Relaxed surfaces of Ti3N2Ga2 (P-3m1)

Miller indices refer to the conventional cell with roughly a = 3.0 Å, c = 11.6 Å. A slab's termination, or an adsorbate's site, needn't be the most stable one. Unless it was free, the lattice is the bulk crystal's, which may come from another functional.

A (0001) slab (2 Ga, 2 N and 3 Ti atoms), relaxed in r2SCAN:
7
Lattice="3.0099 0 0 -1.505 2.6067 0 0 0 23.6763" pbc="T T F"
Ga 0 0 7.314
Ti 1.505 0.869 9.448
N 0 1.738 10.614
Ti 0 0 11.838
N 1.505 0.869 13.062
Ti 0 1.738 14.228
Ga 0 0 16.362

A (10-12) slab (10 Ga, 10 N and 15 Ti atoms), relaxed in r2SCAN:
35
Lattice="3.0099 0 0 0 12.5669 0 0 0 25.4012" pbc="T T F"
Ti 1.505 1.678 7.516
N 0 0.351 7.635
Ga 0 3.967 7.58
Ti 1.505 11.516 8.1
N 0 10.002 8.203
Ga 0 6.369 8.372
Ti 1.505 8.735 8.571
Ti 0 0.731 9.759
Ga 1.505 3.001 9.899
N 1.505 11.895 10.089
Ti 0 10.414 10.385
N 1.505 8.926 10.588
Ga 1.505 5.297 10.718
Ti 0 7.547 10.922
Ti 1.505 12.191 12.114
Ga 0 1.937 12.178
N 0 10.827 12.461
Ti 1.505 9.323 12.701
N 0 7.818 12.94
Ga 0 4.142 13.223
Ti 1.505 6.454 13.287
Ti 0 11.098 14.48
Ga 1.505 0.782 14.683
N 1.505 9.72 14.813
Ti 0 8.232 15.016
N 1.505 6.75 15.312
Ga 1.505 3.077 15.502
Ti 0 5.348 15.642
Ti 1.505 9.91 16.83
Ga 0 12.276 17.029
N 0 8.644 17.198
Ti 1.505 7.129 17.301
Ga 0 2.111 17.822
N 0 5.728 17.766
Ti 1.505 4.401 17.885

A (10-13) slab (10 Ga, 10 N and 15 Ti atoms), relaxed in r2SCAN:
35
Lattice="3.0099 0 0 1.505 13.8528 0 0 0 24.0704" pbc="T T F"
Ga 3.009 5.834 7.415
N 3.009 9.399 7.746
N 3.009 12.354 7.659
Ti 1.504 13.679 7.747
Ti 1.505 8.065 7.87
Ti 1.505 10.896 7.893
Ga 1.505 2.051 8.139
Ga 1.504 4.298 9.257
Ti 3.01 12.381 9.818
N 1.505 7.951 9.901
N 1.505 10.946 9.923
Ti 3.01 6.52 9.994
Ti 3.01 9.444 9.959
Ga 3.01 0.75 10.304
Ga 3.01 2.779 11.643
N 3.01 6.441 12.015
Ti 1.505 7.967 12.035
Ti 1.506 10.916 11.986
Ti 1.504 5.017 12.084
N 3.01 9.493 12.055
Ga 3.01 13.155 12.428
Ga 1.505 1.331 13.766
N 1.505 4.987 14.147
Ti 3.01 6.49 14.112
Ti 3.01 9.414 14.076
N 1.505 7.983 14.169
Ti 3.01 3.553 14.252
Ga 1.506 11.636 14.813
Ga 3.01 0.03 15.932
Ti 1.505 5.038 16.177
Ti 1.505 7.869 16.2
Ti 1.506 2.254 16.323
N 3.01 6.535 16.324
N 3.01 3.58 16.411
Ga 3.011 10.1 16.655

A (10-11) slab (10 Ga, 10 N and 15 Ti atoms), relaxed in r2SCAN with the first 14 atoms held:
35
Lattice="3.0099 0 0 1.505 11.7278 0 0 0 27.5821" pbc="T T F"
Ti 1.505 10.569 11.435
N 3.01 9.155 12.004
Ga 3.01 3.217 12.433
Ti 1.505 7.893 12.608
Ti 1.505 0.938 12.804
Ga 3.01 5.614 12.979
N 1.505 11.403 13.408
Ti 3.01 9.99 13.977
N 1.505 8.576 14.546
Ga 1.505 2.638 14.974
Ti 3.01 7.314 15.149
Ti 3.01 0.358 15.346
Ga 1.505 5.034 15.521
N 3.01 10.824 15.949
Ga 3.01 4.033 7.398
Ti 1.505 1.88 7.81
N 3.01 0.648 8.254
Ga 3.01 6.315 8.362
Ti 3.01 11.124 9.02
N 1.505 9.708 9.456
Ga 1.505 3.811 9.845
Ti 3.01 8.482 10.014
Ti 3.01 1.543 10.239
Ga 1.505 6.191 10.629
N 1.505 0.234 10.868
Ti 1.505 9.409 16.471
N 3.01 8.014 17.058
Ga 3.01 1.97 17.601
Ti 1.505 6.681 17.692
Ti 3.01 11.408 17.894
Ga 3.01 4.401 17.973
N 1.505 10.251 18.522
Ti 3.01 8.803 18.915
N 1.505 7.537 19.701
Ti 3.01 6.305 19.992
